Relaxed surfaces of BaPdZn (P63/mmc)

Miller indices refer to the conventional cell with roughly a = 4.5 Å, c = 8.6 Å. A slab's termination, or an adsorbate's site, needn't be the most stable one. Unless it was free, the lattice is the bulk crystal's, which may come from another functional.

A (0001) slab (2 Ba, 2 Pd and 2 Zn atoms), relaxed in RPBE with the first 3 atoms held:
6
Lattice="4.5882 0 0 -2.2941 3.9735 0 0 0 22.8394" pbc="T T F"
Ba 0 0 10.246
Pd 2.294 1.325 12.593
Zn 0 2.649 12.593
Zn 2.294 1.325 7.883
Pd 0 2.649 8.178
Ba 0 0 14.668

A (0001) slab (2 Ba, 2 Pd and 2 Zn atoms), relaxed in RPBE with the first 3 atoms held:
6
Lattice="4.5882 0 0 -2.2941 3.9735 0 0 0 22.8394" pbc="T T F"
Zn 2.294 1.325 6.633
Pd 0 2.649 6.928
Ba 0 0 8.996
Zn 0 2.649 11.385
Pd 2.294 1.325 11.595
Ba 0 0 13.532

A (0001) slab (2 Ba, 2 Pd and 2 Zn atoms), relaxed in RPBE with the first 3 atoms held:
6
Lattice="4.5882 0 0 -2.2941 3.9735 0 0 0 22.8394" pbc="T T F"
Ba 0 0 6.921
Pd 2.294 1.325 8.996
Zn 0 2.649 8.996
Ba 0 0 11.468
Pd 0 2.649 13.524
Zn 2.294 1.325 13.815

A (0001) slab with H added as an adsorbate (6 Ba, 1 H, 6 Pd and 6 Zn atoms), relaxed in RPBE with the first 9 atoms held:
19
Lattice="0 7.9471 0 -6.8824 3.9735 0 0 0 22.8394" pbc="T T F"
Zn -2.294 1.325 6.633
Zn -4.588 5.298 6.633
Zn 0 5.298 6.633
Pd -4.588 2.649 6.928
Pd 0 2.649 6.928
Pd -2.294 6.623 6.928
Ba 0 0 8.996
Ba -2.294 3.974 8.996
Ba -4.588 7.947 8.996
Zn -4.588 2.649 11.265
Zn 0 2.649 11.473
Zn -2.294 6.623 11.473
Pd -2.291 1.323 11.58
Pd -4.588 5.301 11.58
Pd -0.003 5.296 11.58
Ba -6.721 3.881 13.603
Ba -2.455 3.881 13.603
Ba -4.588 8.133 13.603
H -4.588 2.649 14.765

A (0001) slab with H added as an adsorbate (6 Ba, 1 H, 6 Pd and 6 Zn atoms), relaxed in RPBE with the first 9 atoms held:
19
Lattice="0 7.9471 0 -6.8824 3.9735 0 0 0 22.8394" pbc="T T F"
Zn -2.294 1.325 6.633
Zn -4.588 5.298 6.633
Zn 0 5.298 6.633
Pd -4.588 2.649 6.928
Pd 0 2.649 6.928
Pd -2.294 6.623 6.928
Ba 0 0 8.996
Ba -2.294 3.974 8.996
Ba -4.588 7.947 8.996
Zn 0 2.595 11.414
Zn -4.542 2.676 11.414
Pd 0 5.298 11.365
Zn -2.341 6.649 11.414
Pd -2.294 1.325 11.664
Pd -4.588 5.298 11.664
Ba -2.118 4.075 13.593
Ba 0 7.743 13.593
Ba -4.765 8.049 13.593
H 0 5.298 14.862

A (0001) slab with H added as an adsorbate (6 Ba, 1 H, 6 Pd and 6 Zn atoms), relaxed in RPBE with the first 9 atoms held:
19
Lattice="0 7.9471 0 -6.8824 3.9735 0 0 0 22.8394" pbc="T T F"
Ba 0 0 6.921
Ba -2.294 3.974 6.921
Ba -4.588 7.947 6.921
Pd -2.294 1.325 8.996
Zn -4.588 2.649 8.996
Zn 0 2.649 8.996
Pd -4.588 5.298 8.996
Pd 0 5.298 8.996
Zn -2.294 6.623 8.996
Ba -2.321 3.989 11.252
Ba -6.813 4.042 11.542
Ba -4.612 7.852 11.542
H -6.804 6.577 12.699
Pd -4.292 2.515 13.491
Pd -2.03 6.434 13.491
Pd -1.06 3.261 13.788
Zn -2.312 8.919 13.941
Zn -6.586 9.464 13.941
Zn -3.187 4.489 14.64
